Relaxed structures: In0.8125Ga0.1875As/GaAs0.25Sb0.75 on InP(001)

Each layer is strained to the substrate's lattice, and an alloy is one quasirandom cell.

A superlattice of the two layers (As30Ga29In19Sb18), relaxed in r2SCAN:
96
Lattice="8.3226 0 0 0 8.3226 0 0 0 36.677" pbc="T T T"
In 0.004 4.12 0.672
In 8.289 0.035 0.772
Ga 4.158 4.199 0.764
In 4.189 8.279 0.836
As 2.156 4.16 2.172
As 6.17 4.256 2.22
As 2.07 0.007 2.319
As 6.245 8.227 2.42
In 2.124 2.129 3.816
In 6.207 2.138 3.8
In 2.089 6.198 3.807
Ga 6.228 6.184 3.798
As 8.221 6.214 5.245
As 0.001 2.089 5.317
As 4.255 6.138 5.312
As 4.169 2.179 5.429
Ga 4.183 4.184 6.835
In 4.18 8.292 6.839
In 8.312 4.17 6.864
In 8.304 8.298 6.852
As 2.193 4.176 8.293
As 6.138 4.161 8.316
As 2.096 8.315 8.414
As 6.227 8.321 8.439
In 6.201 2.124 9.949
In 2.13 6.2 9.945
In 6.198 6.198 9.944
In 2.133 2.127 9.951
As 8.321 6.209 11.443
As 8.314 2.108 11.474
As 4.183 2.188 11.612
As 4.169 6.14 11.585
In 4.181 8.31 13.048
In 8.296 8.301 12.997
Ga 4.193 4.183 13.072
In 8.288 4.179 13.069
As 2.064 0.001 14.544
As 2.179 4.166 14.472
As 6.143 4.255 14.614
As 6.249 8.221 14.64
In 2.097 2.103 16.064
In 6.224 2.069 16.103
In 2.11 6.224 16.073
Ga 6.211 6.25 16.11
As 8.246 6.243 17.539
As 0.016 2.081 17.639
As 4.235 6.259 17.626
As 4.142 2.059 17.681
Ga 8.301 4.19 18.922
Ga 4.174 4.158 18.973
Ga 0.057 8.298 18.976
Ga 4.092 8.322 19.057
Sb 6.267 0.007 20.534
Sb 6.262 4.147 20.535
Sb 2.054 4.181 20.489
As 2.046 8.317 20.474
Ga 1.991 1.993 21.972
Ga 2.071 6.348 21.961
Ga 6.35 2.075 22.117
Ga 6.243 6.24 22.069
As 0.039 2.062 23.526
Sb 4.138 2.064 23.517
Sb 0.023 6.254 23.588
Sb 4.132 6.261 23.587
Ga 0.005 0.12 25.042
Ga 0.023 4.036 25.025
Ga 4.156 0.036 25.133
Ga 4.14 4.129 25.108
Sb 6.263 0.061 26.649
Sb 2.059 0.057 26.657
Sb 2.059 4.099 26.663
Sb 6.262 4.104 26.65
Ga 2.059 6.242 28.127
Ga 6.26 6.258 28.144
Ga 2.075 2.075 28.319
Ga 6.242 2.064 28.333
As 0.013 2.052 29.712
As 4.142 2.06 29.697
Sb 0.014 6.266 29.718
Sb 4.144 6.258 29.697
Ga 4.155 4.042 31.133
Ga 0.004 4.054 31.117
Ga 0.08 0.105 31.239
Ga 4.065 0.119 31.217
As 2.081 0.091 32.711
Sb 6.226 0.068 32.717
Sb 2.068 4.11 32.695
Sb 6.254 4.089 32.685
Ga 2.096 6.349 34.075
Ga 6.209 6.229 34.16
Ga 2.021 2.016 34.3
Ga 6.327 2.088 34.365
Sb 0.012 6.279 35.633
Sb 4.132 6.187 35.726
As 0.015 2.043 35.754
Sb 4.171 2.136 35.844
